Relaxed structures: Ibam Ba2ZnAs2(110) on Pnma MoO3(100)

2 cells of Ba2ZnAs2(110) on 7 of MoO3(100), with [1-11] along [02-1]; the film is strained by +4.6% and −2.5% in the plane and −0.3% along its normal. The learned potential PET-MAD placed the film on the substrate, for up to three pairs of terminations. DFT then relaxed up to 6 Å on each side of the interface, with the rest of the substrate held and the rest of the film rigid, and the same atoms of each slab alone.

The interface (32 As, 32 Ba, 42 Mo, 126 O and 16 Zn atoms), relaxed in r2SCAN+rVV10:
248
Lattice="-7.3737 3.9015 0 -3.6869 -11.7044 0 0 0 57.6" pbc="T T F"
O -10.141 -7.691 6.595
O -6.454 -7.691 6.595
O -2.768 -7.691 6.595
O -6.455 -3.789 6.595
O -2.768 -3.789 6.595
O -6.454 0.112 6.595
O -2.768 0.112 6.595
Mo -10.141 -7.521 8.251
Mo -6.454 -7.521 8.251
Mo -2.768 -7.521 8.251
Mo -6.454 -3.619 8.251
Mo -2.768 -3.619 8.251
Mo -6.454 0.282 8.251
Mo -2.768 0.282 8.251
O -6.456 -9.689 8.468
O -10.143 -5.787 8.468
O -6.456 -5.787 8.468
O -2.769 -5.787 8.468
O -6.456 -1.886 8.468
O -2.769 -1.886 8.468
O -6.456 2.015 8.468
O -8.299 -7.818 8.792
O -4.612 -7.818 8.792
O -8.299 -3.917 8.792
O -4.612 -3.917 8.792
O -8.299 -0.015 8.792
O -4.612 -0.015 8.792
O -0.925 -0.015 8.792
O -10.143 -7.801 10.629
O -6.456 -7.801 10.629
O -2.769 -7.801 10.629
O -6.456 -3.9 10.629
O -2.769 -3.9 10.629
O -6.456 0.001 10.629
O -2.77 0.001 10.629
O -4.614 -9.825 10.929
O -8.3 -5.923 10.929
O -4.614 -5.923 10.929
O -8.3 -2.022 10.929
O -4.614 -2.022 10.929
O -0.927 -2.022 10.929
O -4.614 1.88 10.929
Mo -8.297 -8.095 11.157
Mo -4.61 -8.095 11.157
Mo -8.297 -4.194 11.157
Mo -4.61 -4.194 11.157
Mo -8.297 -0.292 11.157
Mo -4.61 -0.292 11.157
Mo -0.923 -0.292 11.157
O -8.296 -7.937 12.822
O -4.609 -7.937 12.822
O -8.296 -4.035 12.822
O -4.609 -4.035 12.822
O -8.296 -0.134 12.822
O -4.609 -0.134 12.822
O -0.922 -0.134 12.822
O -6.452 -9.888 13.416
O -10.139 -5.986 13.416
O -6.452 -5.986 13.416
O -2.765 -5.986 13.416
O -6.452 -2.085 13.416
O -2.765 -2.085 13.416
O -6.452 1.817 13.416
Mo -6.452 -10.053 15.083
Mo -10.139 -6.152 15.083
Mo -6.452 -6.152 15.083
Mo -2.765 -6.152 15.083
Mo -6.452 -2.25 15.083
Mo -2.765 -2.25 15.083
Mo -6.452 1.651 15.083
O -10.139 -7.885 15.305
O -6.452 -7.885 15.305
O -2.765 -7.885 15.305
O -6.452 -3.984 15.305
O -2.765 -3.984 15.305
O -6.452 -0.082 15.305
O -2.765 -0.082 15.305
O -4.609 -9.754 15.613
O -8.296 -5.853 15.613
O -4.609 -5.852 15.613
O -8.296 -1.951 15.613
O -4.609 -1.951 15.613
O -0.922 -1.951 15.613
O -4.609 1.95 15.613
O -6.452 -9.753 17.433
O -10.139 -5.852 17.433
O -6.452 -5.852 17.433
O -2.765 -5.852 17.433
O -6.452 -1.95 17.433
O -2.765 -1.95 17.433
O -6.452 1.951 17.433
O -8.296 -7.721 17.741
O -4.609 -7.721 17.741
O -8.296 -3.819 17.741
O -4.609 -3.819 17.741
O -8.296 0.082 17.741
O -4.609 0.082 17.741
O -0.922 0.082 17.741
Mo -4.609 -9.454 17.964
Mo -8.296 -5.553 17.964
Mo -4.609 -5.553 17.964
Mo -8.296 -1.651 17.964
Mo -4.609 -1.651 17.964
Mo -0.922 -1.651 17.964
Mo -4.609 2.25 17.964
O -4.609 -9.62 19.63
O -8.296 -5.718 19.63
O -4.609 -5.718 19.63
O -8.296 -1.817 19.63
O -4.609 -1.817 19.63
O -0.922 -1.817 19.63
O -4.609 2.085 19.63
O -10.139 -7.669 20.225
O -6.452 -7.669 20.225
O -2.765 -7.669 20.225
O -6.452 -3.767 20.225
O -2.765 -3.767 20.225
O -6.452 0.134 20.225
O -2.765 0.134 20.225
Mo -10.126 -7.598 21.882
Mo -6.441 -7.583 21.886
Mo -2.767 -7.595 21.885
Mo -6.447 -3.685 21.888
Mo -2.771 -3.688 21.884
Mo -6.454 0.221 21.883
Mo -2.765 0.229 21.884
O -6.433 -9.663 22.117
O -10.138 -5.77 22.137
O -6.462 -5.765 22.114
O -2.753 -5.771 22.136
O -6.451 -1.866 22.125
O -2.766 -1.879 22.128
O -6.463 2.049 22.117
O -4.6 -7.702 22.546
O -4.604 0.103 22.502
O -8.298 -7.741 22.567
O -8.3 -3.814 22.553
O -4.594 -3.842 22.568
O -8.308 0.078 22.568
O -0.911 0.076 22.565
O -6.416 0.111 24.245
O -6.448 -7.755 24.284
O -6.439 -3.917 24.28
O -2.79 0.038 24.253
O -10.134 -7.805 24.437
O -2.767 -7.75 24.418
O -2.753 -3.89 24.477
O -4.58 -9.724 24.669
O -8.341 -5.826 24.727
Mo -8.269 -3.943 24.739
O -8.182 -1.926 24.711
O -4.624 -1.92 24.661
Mo -8.247 -0.079 24.719
Mo -4.613 -0.072 24.718
Mo -0.934 -0.029 24.696
Mo -8.254 -7.872 24.754
Mo -4.624 -7.827 24.798
O -4.615 -5.834 24.803
Mo -4.629 -4.009 24.793
O -0.977 -1.897 24.76
O -4.521 1.964 24.814
O -8.253 -3.871 26.519
O -4.724 -3.728 26.537
O -4.571 -0.109 26.516
O -8.068 0.012 26.505
O -1.173 0.146 26.504
O -4.74 -7.933 26.554
O -8.232 -7.76 26.552
Ba -10.053 -5.872 26.846
Ba -2.542 -2.107 26.962
Ba -6.791 -9.772 27.395
Ba -6.673 -1.949 27.453
As -3.965 -0.942 29.775
Zn -9.332 -7.826 29.857
Zn -3.976 -3.398 29.858
Zn -7.419 -6.115 29.985
As -9.776 -5.227 30.043
As -4.186 -10.969 30.12
As -6.292 -4.039 30.112
As -1.734 -4.189 30.507
Zn -1.802 -1.706 30.483
As -7.209 -8.478 30.595
Ba -4.266 -6.595 31.072
Ba -6.113 0.907 31.292
As -0.629 -0.4 32.363
As -6.178 -4.344 32.538
Ba -9.065 -6.228 33.016
Ba -3.535 -2.326 33.016
Ba -6.336 -9.774 33.702
Ba -8.179 -1.971 33.702
As -3.607 -7.812 34.542
As -5.45 -0.009 34.542
Ba -5.57 -5.208 35.385
Ba -7.413 2.594 35.385
As -7.832 -7.678 35.843
As -2.302 -3.777 35.843
Zn -5.334 -8.273 36.429
Zn -2.62 -6.259 36.39
Zn -7.178 -0.47 36.429
Zn -4.463 1.544 36.39
As -7.503 -2.958 36.972
As -1.973 0.944 36.972
Ba -9.758 -5.419 37.437
Ba -4.227 -1.518 37.437
As -4.349 -6.725 38.276
As -6.193 1.078 38.276
Ba -7.151 -8.659 39.12
Ba -1.62 -4.758 39.12
Ba -6.264 -4.403 39.805
Ba -0.734 -0.502 39.805
As -9.066 -6.342 40.646
As -3.535 -2.44 40.646
Ba -3.655 -7.64 41.488
Ba -5.498 0.163 41.488
As -5.918 -10.11 41.947
As -7.761 -2.307 41.947
Zn -3.419 -10.705 42.532
Zn -8.079 -4.789 42.493
Zn -5.263 -2.902 42.532
Zn -2.548 -0.888 42.493
As -5.588 -5.389 43.075
As -7.432 2.413 43.075
Ba -7.843 -7.851 43.54
Ba -2.312 -3.949 43.54
As -9.808 -5.255 44.38
As -4.278 -1.354 44.38
Ba -7.079 -3.288 45.223
Ba -1.549 0.613 45.223
Ba -4.349 -6.835 45.909
Ba -6.193 0.968 45.909
As -7.163 -8.776 46.716
As -1.632 -4.875 46.716
Ba -9.178 -6.098 47.703
Ba -3.648 -2.196 47.703
As -5.892 -4.712 48.075
As -0.362 -0.811 48.075
Zn -6.252 -7.219 48.519
Zn -8.096 0.584 48.519
Zn -3.336 -5.28 48.56
Zn -5.179 2.522 48.56
As -3.753 -7.75 49.15
As -5.596 0.053 49.15
Ba -5.997 -10.209 49.582
Ba -7.84 -2.406 49.582
As -7.909 -7.706 50.432
As -2.379 -3.805 50.432
Ba -5.142 -5.757 51.095
Ba -6.985 2.046 51.095

The strained slab of Ibam Ba2ZnAs2(110) alone (32 As, 32 Ba and 16 Zn atoms), relaxed in r2SCAN+rVV10:
80
Lattice="-7.3737 3.9015 0 -3.6869 -11.7044 0 0 0 38.4" pbc="T T F"
Ba -8.024 -7.402 7.569
Ba -2.492 -3.499 7.569
As -5.268 -5.448 8.226
As -7.111 2.355 8.226
Ba -5.305 -10.726 9.088
Ba -7.151 -2.925 9.087
As -9.433 -5.397 9.507
As -3.902 -1.495 9.506
Zn -9.82 -7.864 10.094
Zn -6.935 -5.923 10.129
Zn -4.291 -3.961 10.093
Zn -1.405 -2.021 10.129
As -7.259 -8.446 10.585
As -1.729 -4.544 10.585
Ba -3.998 -7.032 10.931
Ba -5.842 0.77 10.93
As -6.006 -4.382 11.952
As -0.475 -0.481 11.953
Ba -8.815 -6.31 12.755
Ba -3.284 -2.409 12.755
Ba -6.085 -9.857 13.441
Ba -7.928 -2.054 13.441
As -3.356 -7.894 14.281
As -5.199 -0.091 14.281
Ba -5.319 -5.291 15.123
Ba -7.162 2.512 15.123
As -7.582 -7.761 15.582
As -2.051 -3.859 15.582
Zn -2.369 -6.342 16.129
Zn -4.213 1.461 16.129
Zn -5.083 -8.355 16.168
Zn -6.927 -0.553 16.168
As -7.253 -3.04 16.71
As -1.722 0.861 16.71
Ba -9.507 -5.502 17.175
Ba -3.977 -1.6 17.175
As -4.099 -6.808 18.015
As -5.942 0.995 18.015
Ba -6.9 -8.742 18.858
Ba -8.743 -0.939 18.858
Ba -6.014 -4.486 19.544
Ba -0.483 -0.584 19.544
As -8.815 -6.424 20.384
As -3.284 -2.523 20.384
Ba -3.404 -7.723 21.227
Ba -5.248 0.08 21.227
As -5.667 -10.192 21.686
As -7.51 -2.389 21.686
Zn -7.828 -4.872 22.232
Zn -2.298 -0.97 22.232
Zn -10.542 -6.886 22.271
Zn -5.012 -2.984 22.271
As -5.338 -5.472 22.814
As -7.181 2.331 22.814
Ba -7.592 -7.933 23.279
Ba -2.062 -4.032 23.279
As -9.558 -5.338 24.119
As -4.027 -1.437 24.119
Ba -6.828 -3.371 24.962
Ba -1.298 0.531 24.962
Ba -4.099 -6.917 25.647
Ba -5.942 0.886 25.647
As -6.912 -8.859 26.455
As -8.755 -1.056 26.455
Ba -8.928 -6.18 27.442
Ba -3.397 -2.279 27.442
As -5.641 -4.795 27.814
As -7.485 3.008 27.814
Zn -6.002 -7.302 28.258
Zn -3.085 -5.363 28.299
Zn -7.845 0.501 28.258
Zn -4.929 2.44 28.299
As -3.502 -7.833 28.889
As -5.345 -0.03 28.889
Ba -5.746 -10.292 29.321
Ba -7.589 -2.489 29.321
As -7.658 -7.789 30.17
As -2.128 -3.887 30.17
Ba -4.891 -5.839 30.834
Ba -6.734 1.964 30.834
